Relaxed structures: Zn0.1875Mg0.8125S0.5625Se0.4375/Cd0.75Mg0.25Se on InP(001)

Each layer is strained to the substrate's lattice, and an alloy is one quasirandom cell.

Bulk Zn0.1875Mg0.8125S0.5625Se0.4375, strained in its (001) plane (13 Mg, 9 S, 7 Se and 3 Zn atoms), relaxed in r2SCAN+rVV10:
32
Lattice="8.3226 0 0 0 8.3226 0 0 0 10.9512" pbc="T T T"
Zn 8.287 0.029 0.595
Mg 4.214 0.089 0.613
Mg 0.004 4.144 0.658
Mg 4.153 4.098 0.739
S 6.32 0.03 1.931
Se 2.014 0.028 1.963
S 2.044 4.134 2.015
S 6.274 4.126 2
Mg 6.354 2.063 3.346
Mg 2.04 6.188 3.335
Mg 6.28 6.247 3.276
Mg 2.015 2.133 3.423
Se 4.197 2.124 4.752
S 8.321 2.052 4.821
Se 4.169 6.198 4.757
Se 8.311 6.264 4.856
Zn 0.014 0.084 6.124
Mg 4.159 0.005 6.158
Mg 8.321 4.063 6.252
Mg 4.159 4.155 6.328
Se 6.317 0.019 7.532
Se 2.009 0.08 7.572
S 2.041 4.083 7.644
S 6.272 4.133 7.6
Mg 1.968 6.202 8.932
Mg 6.337 6.188 8.917
Zn 2.041 2.117 8.983
Mg 6.247 2.122 8.985
S 4.091 2.125 10.216
S 0.042 2.047 10.281
Se 4.162 6.219 10.258
S 8.306 6.281 10.355

Bulk Cd0.75Mg0.25Se, strained in its (001) plane (12 Cd, 4 Mg and 16 Se atoms), relaxed in r2SCAN+rVV10:
32
Lattice="8.3226 0 0 0 8.3226 0 0 0 12.661" pbc="T T T"
Cd 0.002 0.013 0.779
Cd 4.171 0.02 0.761
Cd 8.317 4.146 0.794
Mg 4.161 4.152 0.772
Se 2.137 4.157 2.331
Se 6.179 4.159 2.337
Se 2.093 0.004 2.376
Se 6.241 0.001 2.386
Cd 2.112 2.094 3.973
Cd 6.209 2.095 3.973
Cd 2.11 6.228 3.969
Cd 6.212 6.226 3.97
Se 8.321 2.084 5.534
Se 8.32 6.237 5.541
Se 4.161 2.082 5.635
Se 4.164 6.241 5.636
Mg 4.164 0.001 7.122
Mg 4.164 4.161 7.122
Cd 8.304 0.002 7.15
Cd 8.304 4.157 7.154
Se 2.134 0.003 8.67
Se 6.176 0.05 8.711
Se 6.176 4.104 8.705
Se 2.132 4.16 8.664
Cd 2.115 2.084 10.29
Mg 6.24 2.081 10.268
Cd 2.098 6.24 10.275
Cd 6.219 6.236 10.257
Se 8.283 2.082 11.804
Se 8.317 6.239 11.849
Se 4.233 2.139 11.86
Se 4.161 6.194 11.908

A superlattice of the two layers (19 Cd, 25 Mg, 13 S, 35 Se and 4 Zn atoms), relaxed in r2SCAN:
96
Lattice="8.3226 0 0 0 8.3226 0 0 0 35.4252" pbc="T T T"
Zn 8.266 0.007 0.643
Mg 4.238 0.01 0.665
Mg 8.319 4.168 0.696
Mg 4.169 4.148 0.765
Se 2.019 0.007 1.986
S 6.322 0.002 2.002
S 2.052 4.148 2.039
S 6.277 4.155 2.055
Mg 6.287 6.249 3.35
Mg 2.004 2.125 3.422
Mg 6.337 2.067 3.367
Mg 2.054 6.189 3.384
Se 4.181 2.122 4.755
S 8.318 2.056 4.822
Se 4.172 6.198 4.803
Se 0.007 6.26 4.891
Zn 0.019 0.09 6.13
Mg 4.155 0.019 6.17
Mg 0.005 4.06 6.258
Mg 4.158 4.135 6.334
Se 6.318 0.029 7.529
Se 2.012 0.082 7.574
S 2.047 4.083 7.645
S 6.276 4.136 7.597
Mg 1.985 6.204 8.921
Mg 6.338 6.2 8.903
Zn 2.05 2.117 8.98
Mg 6.266 2.125 8.976
S 4.106 2.107 10.193
Se 4.169 6.221 10.248
S 0.053 2.051 10.273
S 8.315 6.279 10.333
Zn 8.291 0.027 11.526
Mg 4.204 0.085 11.558
Mg 0.018 4.147 11.591
Mg 4.145 4.079 11.642
Se 2.015 0.031 12.903
S 6.314 0.045 12.85
S 2.061 4.132 12.938
S 6.263 4.12 12.898
Mg 6.257 6.251 14.144
Mg 6.335 2.075 14.267
Mg 2.074 6.187 14.253
Mg 2.001 2.138 14.352
Se 4.189 2.141 15.682
S 8.305 2.095 15.711
Se 4.195 6.186 15.664
Se 8.295 6.234 15.675
Cd 8.32 0.045 17.227
Mg 4.176 4.168 17.234
Cd 4.165 8.32 17.215
Cd 8.302 4.123 17.261
Se 2.086 0 18.829
Se 6.237 0.004 18.834
Se 2.142 4.16 18.776
Se 6.174 4.155 18.805
Cd 2.118 2.096 20.42
Cd 6.2 2.088 20.433
Cd 2.106 6.224 20.423
Cd 6.213 6.232 20.423
Se 0 2.083 21.98
Se 8.317 6.238 21.997
Se 4.156 2.081 22.094
Se 4.163 6.241 22.089
Mg 4.17 -0.001 23.569
Cd 8.304 0.006 23.602
Mg 4.171 4.161 23.568
Cd 8.302 4.154 23.603
Se 2.141 0.003 25.11
Se 2.139 4.16 25.1
Se 6.171 0.055 25.16
Se 6.172 4.099 25.151
Cd 2.116 2.086 26.727
Mg 6.223 2.082 26.715
Cd 2.104 6.238 26.711
Cd 6.208 6.234 26.699
Se 8.276 2.082 28.228
Se 4.226 2.146 28.311
Se 8.317 6.24 28.273
Se 4.156 6.182 28.36
Cd 4.167 0.017 29.863
Cd 8.32 0.013 29.861
Mg 4.152 4.148 29.895
Cd 8.321 4.147 29.874
Se 2.119 4.159 31.443
Se 6.193 4.164 31.425
Se 2.08 0.004 31.467
Se 6.246 8.32 31.475
Cd 2.07 2.083 33.075
Cd 6.246 2.097 33.051
Cd 2.08 6.241 33.077
Cd 6.238 6.225 33.065
Se 8.307 2.043 34.691
Se 4.171 2.108 34.667
Se 4.168 6.213 34.689
Se 8.312 6.29 34.688
